Relaxed point defects in SiAs2O7 (P21)

Each is one defect in a periodic cell, named by the atoms that it adds and removes. Nearby atoms may have rearranged, and its site needn't be the most stable one. Unless it was free, the lattice is the bulk crystal's, which may come from another functional.

One O vacancy (As16O55Si8), relaxed in r2SCAN:
79
Lattice="-7.6429 0 -6.9478 1.7938 -7.6482 -6.7477 4.0554 0 20.4431" pbc="T T T"
O -5.174 -6.529 -8.599
As -0.161 -7.084 -6.886
As -5.786 -3.206 -6.937
O -3.527 -6.046 -6.523
O -1.47 -4.846 -6.522
O -1.355 -7.148 -5.733
O -5.302 -2.704 -5.328
Si -2.329 -5.738 -5.244
O -3.195 -4.309 -4.705
As -4.749 -3.923 -4.211
O 1.536 -6.952 -4.116
O -3.141 -6.819 -4.131
As 0.021 -3.984 -4.066
O -1.034 -5.281 -4.024
O -1.87 -1.43 -2.902
O -4.559 -3.08 -2.79
O 0.242 -3.05 -2.707
O -4.465 -0.552 -2.317
Si -5.383 -1.965 -1.712
O -2.233 -6.475 -1.65
Si -0.614 -1.923 -1.645
O -1.615 -3.289 -1.162
O -4.142 -2.212 -0.463
O 0.587 -2.208 -0.358
O -1.464 -1.006 -0.375
As -2.883 -3.206 -0.066
As -1.85 -7.024 -0.036
As 2.865 -7.036 -0.007
O -3.263 -4.803 0.218
O 1.454 -4.809 0.278
O -0.606 -6.012 0.364
O -3.138 -7.079 1.024
O 1.576 -7.109 1.05
O -2.367 -2.677 1.517
Si 0.617 -5.712 1.586
O -0.256 -4.275 2.147
O -0.186 -6.8 2.712
O -2.798 -5.23 2.736
As -1.805 -3.883 2.655
O 1.892 -5.264 2.787
O -3.596 -1.334 3.896
O -1.588 -2.966 4.032
O 1.035 -1.478 3.964
As -4.655 -0.044 4.016
As 0.033 -0.141 4.058
O -1.445 -0.489 4.742
Si -2.413 -1.911 5.17
O 0.496 -6.484 5.269
O -3.461 -3.282 5.562
O 1.257 -3.314 5.77
O -3.263 -0.989 6.437
O -1.284 -2.343 6.476
O 1.443 -0.995 6.471
As 1.096 -7 6.825
As 0.052 -3.21 6.945
O 2.328 -5.974 7.177
O -0.333 -4.85 7.247
O -0.151 -7.08 7.984
Si -1.363 -5.868 8.176
Si 3.531 -5.649 8.474
O 0.576 -2.684 8.469
O -1.997 -4.501 9.027
O 2.671 -4.273 9.037
O 2.675 -6.824 9.512
As 1.087 -3.995 9.723
O -0.657 -1.303 10.765
As -1.758 -0.052 10.842
O 1.475 -2.775 10.903
O -3.304 -0.515 11.295
O 1.494 -0.371 11.649
O 3.429 -6.552 11.987
Si 0.583 -1.843 12.009
O -0.454 -3.244 12.425
O -0.328 -0.958 13.295
O 1.679 -2.225 13.401
As 2.963 -3.231 13.648
O 5.187 -6.076 13.895
O 3.61 -2.782 15.218
As 1.116 -0.138 17.595
